Relaxed surfaces of CuGe2As3 (Cc)

Miller indices refer to the conventional cell with roughly a = 6.9 Å, b = 12.1 Å, c = 7.0 Å, beta = 109.4°. A slab's termination, or an adsorbate's site, needn't be the most stable one. Unless it was free, the lattice is the bulk crystal's, which may come from another functional.

A (13-1) slab with H added as an adsorbate (As18Cu6Ge12H), relaxed in RPBE with the first 22 atoms held:
37
Lattice="8.1266 0 0 -2.0573 10.5227 0 0 0 21.7093" pbc="T T F"
Ge 2.032 2.899 5.58
Ge 0.015 6.347 5.569
Ge 2.05 9.909 5.651
Ge 3.998 6.348 5.907
Cu 6.054 2.923 6.445
Cu 6.099 9.863 6.408
As 2.055 0.559 6.647
As 6.129 0.559 6.638
As 0.01 4.031 6.694
As 3.977 4.021 6.741
As 6.117 7.512 6.684
As 1.946 7.606 6.76
Ge 6.141 0.541 9.131
Ge 2.077 0.521 9.16
Ge 0.12 4.131 9.191
Cu 4.048 4.079 9.173
Cu 2.008 7.585 9.175
Ge 6.206 7.62 9.218
As 6.057 5.193 9.946
As 4.104 1.815 9.993
As 2.157 5.31 9.959
As 4.017 8.682 9.972
As 0.029 1.736 10.146
As 0.135 8.742 10.165
Ge 4.276 1.715 12.53
Ge 6.202 5.261 12.482
Ge 2.077 5.354 12.461
Ge 4.14 8.818 12.492
Cu -0.068 1.735 12.559
Cu 0.102 8.673 12.586
As -1.836 9.974 13.024
As 2.065 2.866 13.117
As 2.083 9.9 13.433
As 6.195 2.956 13.5
As 0.063 6.415 13.53
As 4.15 6.46 13.471
H 2.318 3.036 14.62

A (13-1) slab with H added as an adsorbate (As18Cu6Ge12H), relaxed in RPBE with the first 18 atoms held:
37
Lattice="8.1266 0 0 -2.0573 10.5227 0 0 0 21.7093" pbc="T T F"
As 0.028 6.435 5.735
As 4.096 6.431 5.738
As 6.178 2.912 5.782
As 2.016 9.912 5.82
As 2.013 2.884 5.907
As -1.907 9.976 6.302
Cu 0.001 1.771 6.727
Ge 4.139 1.765 6.671
Ge 6.163 5.249 6.72
Ge 2.035 5.26 6.732
Cu 0.06 8.692 6.701
Ge 4.07 8.793 6.714
As 0.041 1.755 9.131
As 0.117 8.733 9.132
As 4.104 1.815 9.216
As 4.017 8.682 9.237
As 6.057 5.193 9.264
As 2.157 5.31 9.25
Cu 4.043 4.076 10.006
Cu 2.015 7.572 10.019
Ge 6.165 7.604 10.013
Ge 2.087 0.549 10.054
Ge 6.124 0.533 10.104
Ge 0.117 4.169 10.056
As 3.931 4.105 12.441
As 1.91 7.551 12.416
As 6.073 7.505 12.536
As 1.949 0.627 12.552
As 6.134 0.622 12.593
As -0.024 4.071 12.556
Cu 5.996 2.994 12.762
Cu 6.049 9.842 12.817
Ge 1.987 9.935 13.21
Ge 3.968 6.384 13.437
Ge 2.039 2.968 13.645
Ge -0.039 6.395 13.69
H 1.967 9.967 14.777
